Relaxed structures from a DFT study of interstitial H next to interstitial H in HfO2 (Pca21)

They can include metastable forms and reference structures, such as a clean host or a free molecule. Learned potentials proposed many of the starting structures, and made any amorphous part.

A periodic cell (H2Hf48O96, charge -2), relaxed in DD-r2SCAN (21.2% exact exchange):
146
Lattice="-5.2256 -10.0338 5.043 -5.2256 5.0169 -10.086 5.2256 -5.0169 -10.086" pbc="T T T"
Hf -0.218 -1.185 -17.606
O -1.429 -4.791 -16.411
O -1.466 0.13 -16.352
O -0.817 -2.206 -15.768
Hf -2.465 -6.155 -15.135
Hf 0.155 -3.862 -15.131
Hf -2.593 -1.275 -15.024
H -3.04 -3.344 -14.475
O -1.206 -4.849 -13.868
O -3.869 -5.347 -13.82
O -3.763 -0.023 -13.803
O -1.194 0.192 -13.836
O -4.55 -7.918 -13.275
O -1.913 -7.199 -13.344
O 0.662 -2.862 -13.312
O -2.003 -2.041 -13.076
O -4.698 -3.172 -12.756
Hf -2.798 -8.855 -12.592
Hf -5.396 -6.173 -12.618
Hf -0.165 -6.204 -12.615
Hf -2.774 -3.884 -12.577
Hf 2.434 -3.841 -12.597
Hf -0.17 -1.159 -12.57
Hf -2.732 1.216 -12.561
O -1.415 -9.883 -11.38
O -4.047 -10.255 -11.323
O -3.956 -5.303 -11.307
O 1.217 -5.233 -11.334
O -1.357 -4.841 -11.34
O 3.818 -4.825 -11.334
O -3.983 -0.214 -11.319
O -1.385 0.216 -11.305
O -0.723 -7.229 -10.88
O -3.298 -7.923 -10.768
O -5.932 -7.197 -10.789
O 1.919 -2.865 -10.809
O -5.903 -2.114 -10.705
O -0.652 -2.144 -10.72
O -3.312 2.164 -10.748
O -3.216 -2.933 -10.645
Hf 0.16 -8.899 -10.165
Hf -2.448 -11.201 -10.069
Hf -5.08 -8.883 -10.064
Hf -2.416 -6.209 -10.071
Hf 2.776 -6.21 -10.086
Hf -5.012 -3.845 -10.142
Hf -2.422 -1.185 -10.065
Hf -5.056 1.166 -10.083
Hf 0.18 -3.87 -10.046
O -1.195 -9.854 -8.862
O -6.435 0.178 -8.855
O -3.809 -10.225 -8.802
O -3.814 -5.217 -8.817
O 1.454 -5.203 -8.789
O -1.17 -4.865 -8.804
O -6.421 -4.795 -8.849
O 4.024 -4.842 -8.802
O -3.821 -0.192 -8.815
O -1.215 0.193 -8.801
O 0.706 -7.855 -8.525
O 3.367 -7.23 -8.368
O -1.908 -12.21 -8.285
O -4.539 -7.866 -8.274
O -1.894 -7.198 -8.306
O -7.135 -7.136 -8.269
O -4.534 -2.872 -8.251
O 0.71 -2.846 -8.264
O -1.908 -2.15 -8.226
O -7.162 -2.136 -8.244
O -4.538 2.148 -8.236
Hf 2.4 -8.861 -7.638
Hf -5.381 -6.162 -7.58
Hf -2.756 -3.871 -7.572
Hf -8.012 -3.827 -7.563
Hf -5.396 -1.183 -7.576
Hf -0.156 -1.164 -7.557
Hf -2.789 1.169 -7.558
Hf -0.177 -11.168 -7.52
Hf -2.766 -8.848 -7.543
Hf -0.074 -6.308 -7.478
Hf 2.445 -3.841 -7.51
O -1.495 -9.961 -6.379
O -4.047 -10.213 -6.28
O 1.207 -10.091 -6.258
O 1.658 -7.517 -6.297
O -9.233 -5.196 -6.293
O -4.017 -5.202 -6.309
O -1.416 -4.854 -6.293
O -6.625 -4.804 -6.316
O -4.018 -0.199 -6.303
O -1.404 0.208 -6.292
O 1.135 -5.092 -6.247
O -0.876 -7.346 -5.889
O -3.375 -7.862 -5.758
O -5.943 -7.163 -5.763
O -8.549 -2.832 -5.753
O -5.924 -2.136 -5.75
O -0.685 -12.211 -5.735
O -3.299 -2.862 -5.749
O 1.907 -2.797 -5.741
O -0.695 -2.129 -5.747
O -3.34 2.164 -5.742
Hf -2.44 -6.197 -5.062
Hf -5.055 -3.835 -5.057
Hf 0.161 -13.888 -5.011
Hf -2.446 -11.199 -5.045
Hf -5.072 -8.856 -5.037
Hf -7.668 -6.164 -5.038
Hf 0.16 -3.794 -4.992
Hf -2.446 -1.164 -5.047
Hf 0.332 -8.665 -4.825
H 0.671 -6.856 -4.357
O -3.827 -10.222 -3.777
O -1.22 -9.824 -3.837
O -9.049 -5.225 -3.763
O -3.827 -5.22 -3.803
O -1.192 -4.851 -3.795
O -6.433 -4.831 -3.8
O -3.825 -0.191 -3.779
O -1.219 0.197 -3.779
O -1.869 -7.189 -3.254
O -4.513 -2.868 -3.255
O -1.895 -2.172 -3.262
O -1.908 -12.195 -3.226
O -4.508 -7.873 -3.224
O -7.133 -7.188 -3.241
O 0.716 -2.798 -3.19
Hf -2.754 -3.869 -2.556
Hf -2.759 -8.873 -2.541
Hf -5.397 -6.196 -2.541
Hf -0.103 -6.225 -2.517
Hf -0.171 -1.144 -2.511
O -4.008 -10.203 -1.26
O -1.386 -9.853 -1.281
O -3.986 -5.241 -1.295
O -1.364 -4.842 -1.299
O -3.288 -2.878 -0.786
O -3.286 -7.883 -0.705
O -5.924 -7.181 -0.722
O -0.688 -2.162 -0.731
Hf -2.431 -11.176 0.003
Hf -5.054 -8.848 0.011
Hf -2.427 -6.19 -0.009
O -3.842 -5.238 1.25
O -3.821 -10.203 1.263
O -4.541 -7.867 1.825

A periodic cell (H2Hf48O96, charge +2), relaxed in r2SCAN:
146
Lattice="-5.2462 -10.0603 5.0588 -5.2462 5.0301 -10.1176 5.2462 -5.0301 -10.1176" pbc="T T T"
Hf -0.159 -1.163 -17.704
O -1.397 -4.84 -16.443
O -1.391 0.203 -16.445
O -0.692 -2.142 -15.883
Hf -2.471 -6.2 -15.184
Hf 0.182 -3.822 -15.214
Hf -2.455 -1.161 -15.176
O -1.273 -4.744 -13.95
O -3.852 -5.231 -13.902
O -3.843 -0.192 -13.912
O -1.213 0.206 -13.92
O -4.536 -7.891 -13.354
O -4.561 -2.868 -13.357
O -1.886 -7.156 -13.296
O 0.684 -2.89 -13.348
O -1.942 -2.133 -13.335
Hf -2.82 -8.875 -12.652
Hf -0.228 -5.99 -12.727
Hf -0.171 -1.167 -12.654
Hf -5.426 -6.196 -12.642
Hf 2.451 -3.852 -12.643
Hf -2.833 -3.82 -12.643
Hf -2.796 1.168 -12.647
O -3.995 -10.239 -11.389
O -1.34 -9.786 -11.379
O -4.046 -5.211 -11.368
O 1.178 -5.245 -11.362
O -1.418 -4.85 -11.394
O 3.833 -4.841 -11.383
O -4.019 -0.195 -11.378
O -1.396 0.204 -11.389
O -3.272 -7.881 -10.82
O -5.929 -7.189 -10.812
O -3.325 -2.867 -10.806
O 1.93 -2.877 -10.822
O -5.934 -2.163 -10.821
O -0.699 -2.154 -10.825
O -3.314 2.162 -10.813
O -0.604 -7.15 -10.742
H 0.135 -6.608 -10.418
Hf -2.439 -11.216 -10.121
Hf 0.236 -9.036 -10.058
Hf -5.071 -8.888 -10.116
Hf -2.53 -6.16 -10.08
Hf 2.826 -6.215 -10.105
Hf -5.094 -3.853 -10.1
Hf 0.174 -3.811 -10.085
Hf -2.452 -1.161 -10.122
Hf -5.063 1.167 -10.103
O -3.834 -10.259 -8.857
O 1.399 -5.247 -8.854
O -1.221 -4.843 -8.859
O 4.034 -4.838 -8.855
O -1.222 0.21 -8.855
O -1.211 -9.894 -8.832
O -3.853 -5.212 -8.844
O -6.477 -4.843 -8.849
O -3.839 -0.198 -8.848
O -6.46 0.189 -8.847
O -1.933 -12.237 -8.298
O -4.541 -7.899 -8.304
O 0.697 -7.912 -8.291
O -7.183 -7.194 -8.289
O -1.933 -7.19 -8.292
O 3.339 -7.194 -8.289
O -4.554 -2.879 -8.258
O 0.701 -2.866 -8.288
O -7.164 -2.175 -8.284
O -1.921 -2.157 -8.293
O -4.538 2.166 -8.286
Hf -0.178 -11.264 -7.554
Hf -2.788 -8.89 -7.579
Hf 2.465 -8.881 -7.575
Hf -5.433 -6.229 -7.599
Hf -0.176 -6.213 -7.562
Hf -8.054 -3.869 -7.598
Hf 2.457 -3.867 -7.585
Hf -2.778 -3.844 -7.58
Hf -5.411 -1.167 -7.576
Hf -0.168 -1.155 -7.589
Hf -2.784 1.177 -7.596
O -4.024 -10.262 -6.326
O 1.227 -10.265 -6.32
O -1.401 -9.87 -6.314
O -4.019 -5.251 -6.347
O -9.278 -5.234 -6.33
O 1.223 -5.227 -6.321
O -6.647 -4.833 -6.328
O -1.405 -4.833 -6.313
O -4.009 -0.184 -6.328
O -1.392 0.213 -6.328
O -0.702 -12.231 -5.755
O -3.318 -7.901 -5.763
O 1.931 -7.899 -5.761
O -5.94 -7.181 -5.758
O -0.701 -7.193 -5.751
O -8.562 -2.874 -5.759
O 1.926 -2.871 -5.766
O -0.71 -2.158 -5.765
O -3.309 2.177 -5.762
O -3.339 -2.873 -5.737
O -5.936 -2.151 -5.726
Hf -5.088 -3.91 -5.17
Hf 0.171 -13.927 -5.061
Hf -5.072 -8.893 -5.07
Hf 0.169 -8.898 -5.062
Hf -7.704 -6.21 -5.059
Hf 0.176 -3.853 -5.061
Hf -2.444 -1.165 -5.077
Hf -2.457 -11.229 -5.047
Hf -2.455 -6.207 -5.046
O -3.849 -10.254 -3.793
O -1.227 -9.859 -3.79
O -9.084 -5.223 -3.8
O -3.84 -5.158 -3.802
O -6.438 -4.782 -3.785
O -1.207 -4.834 -3.783
O -3.888 -0.22 -3.801
O -1.245 0.186 -3.8
O -1.924 -12.225 -3.228
O -4.538 -7.889 -3.247
O -7.168 -7.162 -3.225
O -1.936 -7.174 -3.215
O 0.68 -2.869 -3.232
O -1.988 -2.166 -3.23
O -4.635 -2.875 -3.128
H -5.364 -3.424 -2.795
Hf -2.789 -8.891 -2.526
Hf -5.405 -6.223 -2.539
Hf -0.156 -6.2 -2.532
Hf -2.709 -3.894 -2.493
Hf -0.18 -1.173 -2.534
O -4.029 -10.256 -1.267
O -1.408 -9.864 -1.261
O -3.979 -5.265 -1.272
O -1.377 -4.841 -1.251
O -3.317 -7.916 -0.688
O -5.93 -7.163 -0.707
O -3.329 -2.889 -0.669
O -0.7 -2.178 -0.718
Hf -2.458 -11.234 -0.004
Hf -5.079 -8.89 0
Hf -2.421 -6.239 0.011
O -3.86 -10.264 1.257
O -3.833 -5.256 1.277
O -4.557 -7.913 1.833

A periodic cell (H2Hf48O96), relaxed in r2SCAN:
146
Lattice="-5.2462 -10.0603 5.0588 -5.2462 5.0301 -10.1176 5.2462 -5.0301 -10.1176" pbc="T T T"
Hf -0.179 -1.183 -17.698
O -1.423 -4.824 -16.432
O -1.418 0.196 -16.44
O -0.744 -2.184 -15.858
Hf -2.446 -6.228 -15.15
Hf 0.204 -3.869 -15.168
Hf -2.466 -1.111 -15.182
H -2.8 -3.497 -14.9
H -2.238 -3.884 -14.61
O -3.882 -5.304 -13.873
O -1.102 -4.94 -13.865
O -3.848 -0.183 -13.91
O -1.221 0.221 -13.913
O -1.921 -7.229 -13.351
O -4.538 -2.866 -13.4
O 0.702 -2.863 -13.356
O -4.566 -7.928 -13.329
O -1.94 -2.1 -13.281
Hf -2.804 -8.9 -12.641
Hf -5.417 -6.207 -12.642
Hf -0.133 -6.248 -12.607
Hf -2.8 -3.865 -12.634
Hf 2.46 -3.854 -12.638
Hf -0.177 -1.17 -12.643
Hf -2.794 1.179 -12.639
O -4.042 -10.269 -11.37
O -1.414 -9.877 -11.382
O -4.03 -5.217 -11.367
O 1.22 -5.222 -11.369
O -1.41 -4.833 -11.363
O 3.841 -4.834 -11.374
O -4.031 -0.191 -11.383
O -1.402 0.207 -11.375
O -3.319 -7.9 -10.818
O -5.942 -7.191 -10.81
O -0.712 -7.211 -10.823
O -3.332 -2.859 -10.842
O 1.926 -2.87 -10.819
O -5.943 -2.168 -10.835
O -0.69 -2.158 -10.809
O -3.323 2.163 -10.816
Hf -2.455 -11.232 -10.107
Hf -5.07 -8.88 -10.114
Hf 0.165 -8.907 -10.135
Hf -2.447 -6.204 -10.1
Hf 2.793 -6.206 -10.117
Hf -5.076 -3.857 -10.108
Hf 0.163 -3.862 -10.105
Hf -2.452 -1.172 -10.125
Hf -5.08 1.172 -10.115
O -3.841 -0.197 -8.854
O -6.464 0.189 -8.857
O -1.225 0.197 -8.85
O -3.842 -10.251 -8.847
O -1.217 -9.871 -8.849
O -3.833 -5.219 -8.844
O 1.419 -5.227 -8.839
O -1.195 -4.855 -8.831
O -6.46 -4.83 -8.846
O 4.027 -4.839 -8.845
O 0.689 -7.894 -8.384
O -1.918 -12.221 -8.287
O -4.547 -7.89 -8.296
O -7.175 -7.182 -8.281
O -1.921 -7.195 -8.282
O 3.341 -7.209 -8.333
O -4.545 -2.86 -8.296
O 0.7 -2.855 -8.3
O -7.171 -2.167 -8.301
O -1.923 -2.169 -8.305
O -4.552 2.156 -8.283
Hf -0.166 -11.231 -7.578
Hf -2.799 -8.883 -7.585
Hf 2.435 -8.877 -7.618
Hf -5.419 -6.201 -7.584
Hf -0.139 -6.232 -7.559
Hf -8.04 -3.856 -7.585
Hf -2.784 -3.859 -7.581
Hf 2.442 -3.841 -7.588
Hf -5.423 -1.172 -7.587
Hf -0.173 -1.164 -7.593
Hf -2.793 1.166 -7.593
O -4.031 -10.255 -6.316
O 1.217 -10.199 -6.303
O -1.414 -9.866 -6.32
O -9.276 -5.218 -6.316
O -4.036 -5.224 -6.321
O 1.19 -5.147 -6.318
O -6.657 -4.832 -6.32
O -1.417 -4.838 -6.31
O -4.029 -0.203 -6.32
O -1.409 0.201 -6.32
O 1.762 -7.677 -6.008
O -0.694 -12.217 -5.756
O -3.337 -7.896 -5.766
O -5.947 -7.189 -5.762
O -0.749 -7.21 -5.765
O -8.576 -2.855 -5.762
O -3.322 -2.867 -5.765
O 1.926 -2.845 -5.758
O -5.953 -2.172 -5.779
O -0.7 -2.155 -5.779
O -3.325 2.163 -5.764
Hf -2.466 -11.235 -5.056
Hf -5.081 -8.888 -5.058
Hf 0.118 -8.894 -5.06
Hf -7.701 -6.201 -5.056
Hf -2.469 -6.199 -5.058
Hf -5.081 -3.863 -5.063
Hf -2.448 -1.173 -5.057
Hf 0.161 -13.921 -5.045
Hf 0.154 -3.834 -5.049
O -3.848 -10.254 -3.79
O -1.234 -9.857 -3.794
O -9.094 -5.241 -3.788
O -3.848 -5.232 -3.792
O -6.466 -4.844 -3.794
O -1.218 -4.842 -3.789
O -3.793 -0.19 -3.783
O -1.202 0.194 -3.787
O -4.536 -2.88 -3.255
O -1.927 -12.215 -3.237
O -4.552 -7.9 -3.232
O -7.174 -7.199 -3.235
O -1.925 -7.195 -3.23
O 0.703 -2.858 -3.231
O -1.91 -2.175 -3.248
Hf -2.799 -8.888 -2.523
Hf -5.421 -6.209 -2.53
Hf -0.168 -6.205 -2.532
Hf -2.785 -3.867 -2.537
Hf -0.166 -1.168 -2.523
O -4.034 -10.251 -1.262
O -1.405 -9.865 -1.264
O -4.021 -5.238 -1.269
O -1.401 -4.837 -1.265
O -3.32 -7.901 -0.7
O -5.946 -7.193 -0.701
O -3.33 -2.861 -0.742
O -0.697 -2.165 -0.714
Hf -2.452 -11.224 0.006
Hf -5.077 -8.887 0.005
Hf -2.449 -6.207 -0.004
O -3.835 -10.249 1.271
O -3.844 -5.237 1.266
O -4.549 -7.893 1.831

A periodic cell (H2Hf48O96, charge -2), relaxed in r2SCAN:
146
Lattice="-5.2462 -10.0603 5.0588 -5.2462 5.0301 -10.1176 5.2462 -5.0301 -10.1176" pbc="T T T"
Hf -0.22 -1.188 -17.663
O -1.44 -4.801 -16.461
O -1.479 0.131 -16.399
O -0.818 -2.212 -15.815
Hf -2.475 -6.171 -15.186
Hf 0.156 -3.871 -15.18
Hf -2.602 -1.283 -15.07
H -3.051 -3.349 -14.517
O -3.88 -5.364 -13.862
O -1.208 -4.859 -13.91
O -1.193 0.195 -13.875
O -3.772 -0.024 -13.844
O -1.922 -7.219 -13.385
O 0.664 -2.869 -13.353
O -4.57 -7.937 -13.317
O -2.009 -2.049 -13.115
O -4.716 -3.179 -12.795
Hf -5.419 -6.189 -12.662
Hf -0.166 -6.221 -12.656
Hf -2.811 -8.877 -12.633
Hf -2.785 -3.896 -12.618
Hf 2.444 -3.851 -12.638
Hf -0.17 -1.163 -12.611
Hf -2.741 1.222 -12.6
O -4.069 -10.284 -11.356
O -1.425 -9.907 -11.415
O 1.217 -5.249 -11.367
O -1.367 -4.852 -11.373
O 3.828 -4.836 -11.366
O -4.003 -0.216 -11.352
O -3.976 -5.32 -11.341
O -1.395 0.218 -11.338
O -0.723 -7.248 -10.914
O -3.31 -7.943 -10.801
O -5.954 -7.217 -10.823
O 1.928 -2.872 -10.844
O -0.654 -2.152 -10.753
O -3.323 2.172 -10.78
O -3.229 -2.939 -10.678
O -5.926 -2.121 -10.739
Hf 0.161 -8.923 -10.201
Hf -5.031 -3.855 -10.176
Hf -2.458 -11.231 -10.103
Hf -5.101 -8.907 -10.098
Hf -2.426 -6.227 -10.105
Hf 2.788 -6.227 -10.12
Hf 0.181 -3.881 -10.08
Hf -2.43 -1.188 -10.097
Hf -5.075 1.17 -10.116
O -1.196 -9.878 -8.889
O -6.441 -4.805 -8.876
O -6.456 0.179 -8.882
O -3.82 -10.254 -8.828
O -3.824 -5.232 -8.844
O 1.465 -5.219 -8.815
O -1.169 -4.878 -8.829
O 4.045 -4.852 -8.827
O -3.83 -0.194 -8.84
O -1.215 0.195 -8.826
O 0.703 -7.878 -8.55
O 3.378 -7.25 -8.394
O -1.917 -12.243 -8.311
O -4.56 -7.885 -8.3
O -7.165 -7.154 -8.296
O -1.905 -7.217 -8.331
O -4.553 -2.878 -8.277
O 0.711 -2.853 -8.289
O -1.917 -2.157 -8.251
O -7.191 -2.142 -8.271
O -4.557 2.155 -8.261
Hf 2.41 -8.887 -7.667
Hf -2.779 -8.872 -7.571
Hf -5.403 -6.178 -7.607
Hf -2.767 -3.881 -7.598
Hf -8.046 -3.836 -7.589
Hf -5.417 -1.186 -7.602
Hf -0.157 -1.168 -7.583
Hf -2.8 1.173 -7.584
Hf -0.178 -11.196 -7.545
Hf -0.077 -6.325 -7.505
Hf 2.455 -3.852 -7.535
O -1.509 -9.988 -6.401
O -4.069 -10.241 -6.298
O 1.207 -10.117 -6.276
O 1.672 -7.539 -6.318
O -9.274 -5.211 -6.31
O -4.038 -5.218 -6.327
O 1.131 -5.106 -6.266
O -1.43 -4.864 -6.311
O -6.656 -4.814 -6.335
O -4.039 -0.202 -6.32
O -1.414 0.211 -6.309
O -0.873 -7.362 -5.903
O -0.685 -12.243 -5.751
O -3.385 -7.884 -5.776
O -5.965 -7.182 -5.782
O -3.312 -2.868 -5.767
O -8.581 -2.838 -5.77
O 1.916 -2.804 -5.758
O -5.947 -2.142 -5.768
O -0.697 -2.135 -5.765
O -3.351 2.17 -5.759
Hf -2.457 -11.23 -5.063
Hf -5.093 -8.878 -5.055
Hf -7.697 -6.179 -5.056
Hf -2.45 -6.213 -5.08
Hf -5.075 -3.844 -5.075
Hf -2.455 -1.167 -5.065
Hf 0.162 -13.925 -5.028
Hf 0.16 -3.802 -5.009
Hf 0.34 -8.684 -4.84
H 0.683 -6.874 -4.37
O -1.22 -9.848 -3.851
O -3.838 -10.251 -3.787
O -9.08 -5.24 -3.772
O -3.837 -5.234 -3.813
O -1.192 -4.864 -3.806
O -6.454 -4.841 -3.811
O -3.836 -0.193 -3.788
O -1.22 0.198 -3.789
O -7.162 -7.208 -3.251
O -1.878 -7.208 -3.263
O -4.533 -2.875 -3.264
O -1.905 -2.179 -3.271
O -1.917 -12.228 -3.235
O -4.527 -7.893 -3.235
O 0.717 -2.805 -3.198
Hf -2.771 -8.896 -2.553
Hf -5.419 -6.212 -2.552
Hf -2.765 -3.879 -2.567
Hf -0.104 -6.239 -2.526
Hf -0.172 -1.147 -2.52
O -4.028 -10.231 -1.263
O -1.394 -9.877 -1.286
O -4.005 -5.258 -1.299
O -1.372 -4.853 -1.303
O -3.298 -2.887 -0.788
O -3.298 -7.904 -0.707
O -5.945 -7.2 -0.725
O -0.689 -2.169 -0.733
Hf -2.441 -11.205 0
Hf -5.074 -8.871 0.01
Hf -2.436 -6.207 -0.013
O -3.831 -10.232 1.269
O -3.854 -5.256 1.254
O -4.561 -7.887 1.832
